Relaxed structures: amorphous In61Zn24W15 oxide

A learned potential made each cell by melting and quenching, and DFT then relaxed it at 0 K.

A cell of the glass, with its volume free (In24O63W6Zn9), relaxed in r2SCAN+rVV10:
102
Lattice="10.9277 0 0 0 10.9277 0 0 0 10.9277" pbc="T T T"
In 3.664 3.682 0.02
O 0.163 5.312 0.137
In 9.524 6.827 0.286
O 7.571 8.089 0.354
In 1.344 0.76 0.523
In 4.65 0.431 0.633
In 1.79 6.582 0.689
O 0.276 8.091 0.777
O 5.253 9.292 0.788
O 10.454 1.756 0.963
Zn 10.242 3.792 1.013
O 3.948 6.957 1.031
W 7.34 9.773 1.042
W 6.897 3.898 1.063
O 3.027 1.192 1.747
O 6.367 0.305 1.944
O 3.31 4.305 1.916
O 6.338 5.718 1.935
O 8.478 4.021 1.95
W 4.553 8.199 2.176
O 5.912 3.073 2.359
O 9.368 7 2.394
O 8.533 9.821 2.408
In 10.464 8.95 2.475
O 3.192 9.334 2.485
O 0.669 10.754 2.516
O 6.333 8.404 2.725
O 0.024 3.729 2.831
O 1.701 6.307 2.796
In 10.456 1.55 3.09
In 4.793 4.993 3.279
In 2.002 3.748 3.443
In 7.562 6.66 3.391
In 2.571 0.28 3.623
In 10.803 5.945 3.746
O 8.565 1.618 3.787
O 4.199 7.263 3.84
In 6.348 1.294 3.851
Zn 2.241 7.9 3.935
Zn 8.443 3.494 4.164
O 0.298 8.127 4.248
O 1.244 1.837 4.422
O 8.927 5.319 4.38
O 4.485 0.514 4.499
O 3.704 3.933 4.669
O 6.17 5.658 4.762
O 7.912 8.059 4.953
O 2.379 9.636 5.119
O 1.053 4.758 5.172
O 6.786 2.851 5.258
O 7.155 0.105 5.602
Zn 5.282 7.181 5.643
Zn 0.523 9.392 5.745
Zn 0.423 2.961 5.944
O 9.573 9.977 5.978
W 7.849 9.407 6.074
O 9.491 3.248 6.158
In 4.112 10.308 6.25
Zn 8.889 5.25 6.254
O 5.785 8.901 6.328
In 2.773 4.62 6.444
O 10.024 7.051 6.355
In 8.162 1.75 6.645
In 5.882 4.246 6.592
O 4.363 5.981 6.875
O 7.438 5.46 7.418
O 1.534 3.191 7.545
O 4.213 3.405 7.512
O 1.724 6.425 7.468
O 2.317 0.12 7.666
O 0.565 8.939 7.715
W 0.026 6.974 7.829
O 5.091 0.308 7.898
O 3.516 8.872 7.924
O 7.826 9.065 7.899
O 7.083 2.834 8.099
O 9.004 0.706 8.323
O 10.341 5.304 8.289
In 3.189 1.87 8.397
In 3.62 6.751 8.693
In 5.757 9.358 8.705
In 8.275 4.372 8.947
In 9.63 9.741 8.937
W 2.086 9.658 8.977
Zn 6.17 1.518 9.123
O 9.884 7.667 9.252
In 0.815 4.031 9.366
O 5.415 7.467 9.404
O 2.052 7.949 9.735
O 9.809 3.269 9.808
O 0.531 10.512 9.802
O 2.662 5.254 9.926
O 4.558 1.965 10.143
O 1.959 2.453 10.212
O 6.466 10.732 10.247
In 9.087 1.419 10.309
O 3.019 10.478 10.308
O 5.606 4.543 10.737
O 7.979 5.411 10.723
Zn 6.261 6.535 10.813
O 7.351 2.481 10.925
O 8.846 10.338 10.906

A cell of the glass, with its volume free (In24O63W6Zn9), relaxed in r2SCAN+rVV10:
102
Lattice="11.0017 0 0 0 11.0017 0 0 0 11.0017" pbc="T T T"
O 2.771 3.626 0.001
O 2.464 6.526 0.075
O 0.268 10.498 0.148
O 8.329 3.282 0.273
Zn 3.173 8.439 0.294
O 10.936 8.043 0.478
W 4.37 3.172 0.56
O 7.098 5.818 0.666
O 8.404 0.369 0.932
O 6.018 1.78 0.914
In 10.806 3.326 1.245
O 4.683 4.598 1.547
In 4.824 0.009 1.558
O 9.845 5.903 1.623
In 6.258 7.529 1.555
O 8.523 8.241 1.718
O 3.666 1.786 1.755
O 3.045 9.728 1.778
In 2.787 5.8 2.049
In 7.932 4.829 2.236
In 1.119 10.586 2.152
O 1.417 4.171 2.332
W 10.267 7.522 2.28
O 6.169 9.632 2.329
O 0.273 1.489 2.394
O 4.348 7.291 2.552
O 1.127 7.249 2.75
In 8.355 10.105 2.656
O 9.431 3.539 2.79
O 10.504 9.496 2.836
In 2.117 2.32 3.24
O 6.649 3.377 3.173
O 6.921 6.415 3.38
Zn 3.87 9.01 3.506
O 8.039 0.737 3.834
O 2.46 0.356 3.925
O 3.177 5.03 3.992
O 9.833 7.174 4.034
In 9.785 1.983 4.101
In 4.805 6.254 4.34
Zn 1.246 4.78 4.369
O 0.694 2.984 4.685
O 5.453 1.513 4.907
W 6.473 3.026 4.902
In 1.019 7.692 4.868
In 7.901 7.308 5.007
O 3.113 7.903 4.955
O 4.947 9.87 5.08
O 8.285 9.321 5.16
O 5.705 4.628 5.295
In 6.805 10.819 5.321
O 8.176 2.94 5.473
In 3.579 0.406 5.721
O 10.428 0.952 5.787
O 0.79 5.886 5.832
O 5.909 7.118 5.965
O 0.339 8.974 6.266
O 2.943 2.253 6.412
O 8.524 6.072 6.487
In 0.867 2.219 6.617
In 4.366 8.396 6.639
In 9.729 10.224 6.606
O 7.896 0.329 7.087
O 6.152 3.11 7.083
In 6.757 5.217 7.189
Zn 1.99 5.603 7.326
O 2.937 10.024 7.278
O 4.886 0.635 7.61
Zn 7.86 2.308 7.796
O 0.479 3.885 7.78
In 10 5.411 7.785
O 3.193 7.188 7.905
In 4.312 2.733 8.002
In 1.383 8.693 8.072
O 0.867 0.77 8.202
O 5.327 9.306 8.293
O 8.318 4.142 8.401
O 3.127 4.46 8.464
O 0.655 6.726 8.458
Zn 6.89 10.555 8.558
O 10.411 9.743 8.724
O 6.064 6.1 8.905
W 3.911 10.687 9.005
O 3.263 1.322 9.407
O 6.863 1.38 9.385
Zn 6.226 7.969 9.45
Zn 1.456 3.558 9.479
O 9.303 1.271 9.644
In 4.031 6.057 9.56
O 9.265 6.552 9.574
O 2.574 9.498 9.69
W 10.978 0.609 9.763
O 7.536 9.277 9.868
O 5.223 3.447 9.989
Zn 7.821 5.227 10.014
In 9.371 8.564 10.154
O 10.982 4.369 10.507
In 0.388 6.302 10.488
O 4.911 10.54 10.518
O 0.751 1.989 10.615
O 4.904 7.618 10.851
W 7.636 1.665 10.989

A cell of the glass, with its volume free (In24O63W6Zn9), relaxed in r2SCAN+rVV10:
102
Lattice="10.9597 0 0 0 10.9597 0 0 0 10.9597" pbc="T T T"
In 6.708 0.788 0.037
O 2.707 3.057 0.104
O 3 8.079 0.06
O 1.753 5.832 0.439
In 4.907 3.488 0.478
W 9.464 9.214 0.49
O 6.707 4.66 0.606
W 3.683 6.404 0.673
O 0.096 8.111 0.911
O 5.325 7.056 0.971
O 10.227 4.678 1.258
O 2.406 10.861 1.312
In 1.427 4.121 1.543
O 10.07 10.534 1.501
O 8.685 2.281 1.562
O 5.481 1.907 1.711
O 3.871 4.88 1.743
In 1.803 8.938 1.663
Zn 9.395 6.583 1.925
O 8.492 8.376 1.976
O 6.931 10.785 1.997
In 4.464 10.937 2.03
Zn 6.389 5.902 2.093
O 0.924 2.239 2.238
Zn 10.234 1.298 2.378
O 2.973 7.198 2.442
Zn 8.774 4.03 2.57
O 5.005 9.017 2.874
In 7.206 1.536 3.054
O 7.961 5.74 3.136
In 7.071 9.18 3.276
O 10.726 6.778 3.442
O 1.829 4.783 3.593
Zn 1.967 1.786 3.728
O 2.358 9.169 3.702
O 5.37 6.581 3.821
O 3.563 0.649 3.869
W 3.976 7.692 3.949
O 9.375 0.926 4.103
O 7.654 3.227 4.072
O 10.152 4.103 4.231
W 0.366 5.429 4.408
O 6.149 0.707 4.652
O 1.127 0.351 4.961
In 6.935 4.976 5.037
In 4.655 2.059 5.241
O 5.067 4.116 5.16
O 2.991 6.733 5.18
O 7.71 9.399 5.22
O 4.281 9.056 5.308
W 2.73 10.149 5.302
O 2.584 2.824 5.357
In 9.083 2.5 5.519
Zn 3.273 4.701 5.579
In 10.138 10.567 5.583
O 10.092 8.456 5.664
O 7.297 6.873 5.845
O 0.488 5.761 6.174
O 1.786 9.131 6.393
O 3.434 0.442 6.5
W 8.6 7.924 6.543
In 6.736 10.875 6.483
O 8.164 4.022 6.619
O 8.66 0.776 6.809
In 1.456 1.756 6.833
O 10.686 2.877 6.845
O 5.769 1.878 7.104
Zn 2.076 7.102 7.155
O 0.243 0.054 7.471
O 3.038 5.256 7.463
In 9.988 4.687 7.665
O 9.248 6.692 7.68
O 8.204 9.217 7.738
O 3.729 7.988 7.94
In 4.813 6.312 8.138
In 7.007 3.097 8.332
O 5.678 10.344 8.252
O 6.296 5.019 8.375
In 4.331 1.056 8.495
O 2.594 2.286 8.49
Zn 1.106 9.536 8.511
O 0.96 7.659 8.634
In 9.677 0.553 8.79
In 2.377 4.232 9.189
Zn 6.944 9.155 9.207
O 8.645 4.306 9.341
O 0.368 4.73 9.285
O 2.634 10.654 9.259
O 6.098 7.518 9.431
O 8.112 1.637 9.63
In 4.147 9.154 9.579
O 5.502 2.293 9.817
O 10.362 9.742 9.863
In 7.4 5.942 9.991
O 4.013 5.446 10.051
O 10.905 1.706 10.151
In 0.172 6.647 10.205
In 1.867 1.129 10.666
O 9.082 7.124 10.735
O 7.933 9.899 10.651
In 9.553 3.168 10.781
O 4.98 10.551 10.92

A cell of the glass, with its volume free (In24O61W5Zn10), relaxed in r2SCAN+rVV10:
100
Lattice="10.9545 0 0 0 10.9545 0 0 0 10.9545" pbc="T T T"
In 6.721 6.902 0.014
In 3.915 8.771 0.233
In 10.24 7.327 0.407
In 2.441 1.474 0.453
O 8.378 8.077 0.514
O 2.427 4.021 0.775
O 0.499 1.039 1.049
O 9.835 3.627 0.981
O 7.499 5.064 0.971
Zn 0.885 10.102 0.991
O 7.545 0.754 1.123
In 9.444 1.628 1.149
In 7.153 9.67 1.234
O 2.848 10.308 1.154
O 3.03 7.163 1.337
O 5.681 8.089 1.387
Zn 0.543 4.327 1.457
O 0.368 6.216 1.699
O 3.748 1.725 2.091
O 5.681 3.643 2.319
In 5.948 1.553 2.373
O 0.08 9.019 2.515
O 5.553 10.427 2.539
In 3.581 3.782 2.591
W 7.413 4.594 2.797
O 9.833 0.569 3.004
O 8.011 2.752 2.983
In 1.638 7.226 3.004
O 8.282 9.043 3.046
Zn 3.527 10.535 2.971
In 4.753 7.361 3.075
O 1.332 3.942 3.268
O 6.366 5.969 3.374
O 8.904 5.322 3.532
O 3.554 5.689 3.608
W 9.784 9.873 3.59
O 3.119 8.544 3.76
Zn 6.518 10.164 4.319
O 6.038 1.183 4.528
Zn 8.014 1.639 4.672
O 3.427 3.161 4.713
O 6.938 3.933 4.842
O 0.796 6.767 4.838
O 5.629 8.493 4.755
O 0.865 1.706 4.864
O 3.108 10.905 4.861
W 1.262 3.422 4.975
O 8.36 10.653 4.985
O 10.743 9.647 5.151
In 9.836 6.039 5.286
O 10.614 4.015 5.416
In 4.077 5.058 5.527
In 4.363 1.474 5.751
Zn 6.706 7.322 5.797
In 3.826 9.043 5.817
In 1.313 0.052 6.064
O 8.556 7.663 6.052
O 2.116 4.506 6.409
O 5.88 5.599 6.471
O 8.091 2.261 6.591
W 7.114 3.82 6.6
O 3.645 6.976 6.553
In 9.165 9.751 6.736
In 1.578 6.953 6.85
O 8.401 5.048 6.891
O 5.342 3.056 6.985
O 4.708 10.651 7.03
O 2.62 1.595 7.084
O 1.904 9.139 7.091
O 10.646 6.243 7.261
O 10.694 0.178 7.488
O 5.938 8.406 7.581
O 7.547 10.543 7.757
In 2.513 3.385 8.244
In 5.043 6.497 8.227
In 8.794 6.886 8.164
Zn 7.933 1.379 8.524
O 9.706 8.714 8.477
W 5.904 10.016 8.546
Zn 3.176 0.371 8.589
O 7.23 3.549 8.808
Zn 0.23 5.17 8.802
In 0.634 9.498 8.836
Zn 10.931 1.513 8.994
O 0.62 3.333 8.96
O 4.089 4.625 8.984
O 1.808 6.292 8.984
O 6.015 0.919 9.127
O 7.031 6.29 9.057
In 5.323 2.888 9.206
O 4.11 9.815 9.368
O 1.467 0.325 9.593
O 3.508 2.058 9.712
O 9.204 1.9 9.857
O 9.692 5.839 9.89
O 6.491 9.317 10.115
O 4.602 6.997 10.169
In 8.691 4.043 10.257
In 2.913 5.78 10.657
O 0.723 8.65 10.704
